Relaxed structures: Pmmn Cu3Sn(001) on P63/mmc Ru(10-10)

1 cell of Cu3Sn(001) on 2 of Ru(10-10), with [100] along [0001]; the film is strained by −0.4% and −1.1% in the plane and +1.1% along its normal. The learned potential PET-MAD placed the film on the substrate, for up to three pairs of terminations. DFT then relaxed up to 6 Å on each side of the interface, with the rest of the substrate held and the rest of the film rigid, and the same atoms of each slab alone.

The interface (18 Cu, 20 Ru and 6 Sn atoms), relaxed in r2SCAN+rVV10:
44
Lattice="0 4.2669 0 -5.3983 0 0 0 0 38.4" pbc="T T F"
Ru -5.397 3.196 7.032
Ru -2.698 3.196 7.032
Ru -4.047 1.063 7.693
Ru -1.348 1.063 7.693
Ru -4.05 3.199 9.217
Ru -1.35 3.199 9.217
Ru -2.699 1.065 9.987
Ru 0 1.065 9.987
Ru -2.7 3.2 11.571
Ru -0.001 3.2 11.571
Ru -4.049 1.066 12.322
Ru -1.35 1.066 12.332
Ru -4.049 3.199 13.912
Ru -1.35 3.199 13.919
Ru -5.396 1.066 14.668
Ru -2.702 1.066 14.668
Ru -5.372 3.199 16.176
Ru -2.726 3.199 16.176
Ru -1.35 1.065 16.939
Ru -4.049 1.066 16.96
Cu -4.049 3.199 18.56
Sn -1.35 3.198 18.602
Cu -5.307 1.065 19.347
Cu -2.791 1.065 19.346
Cu -5.384 3.197 20.869
Cu -2.714 3.198 20.869
Cu -1.35 1.064 21.512
Sn -4.049 1.064 21.773
Sn -1.349 3.197 23.254
Cu -4.049 3.197 23.5
Cu -5.384 1.063 24.178
Cu -2.715 1.064 24.178
Cu -2.683 3.196 25.666
Cu -0.014 3.198 25.666
Cu -1.349 1.063 26.366
Sn -4.049 1.064 26.575
Sn -1.351 3.196 28.061
Cu -4.051 3.196 28.325
Cu -5.353 1.062 28.953
Cu -2.748 1.063 28.955
Cu -2.675 3.196 30.47
Cu -0.026 3.195 30.468
Cu -1.349 1.061 31.019
Sn -4.051 1.065 31.424

The strained slab of Pmmn Cu3Sn(001) alone (18 Cu and 6 Sn atoms), relaxed in r2SCAN+rVV10:
24
Lattice="0 4.2669 0 -5.3983 0 0 0 0 26.88" pbc="T T F"
Sn -1.353 3.194 6.841
Cu -4.052 3.194 7.312
Cu -5.396 1.06 7.885
Cu -2.708 1.06 7.885
Cu -2.645 3.194 9.345
Cu -0.061 3.194 9.345
Cu -1.353 1.061 10.038
Sn -4.052 1.061 10.267
Sn -1.352 3.194 11.773
Cu -4.051 3.194 11.987
Cu -5.386 1.06 12.678
Cu -2.717 1.062 12.678
Cu -2.686 3.193 14.166
Cu -0.016 3.195 14.166
Cu -1.352 1.06 14.866
Sn -4.051 1.061 15.075
Sn -1.353 3.193 16.561
Cu -4.054 3.193 16.824
Cu -5.355 1.059 17.453
Cu -2.75 1.06 17.455
Cu -2.678 3.193 18.97
Cu -0.029 3.192 18.968
Cu -1.352 1.058 19.519
Sn -4.053 1.062 19.924
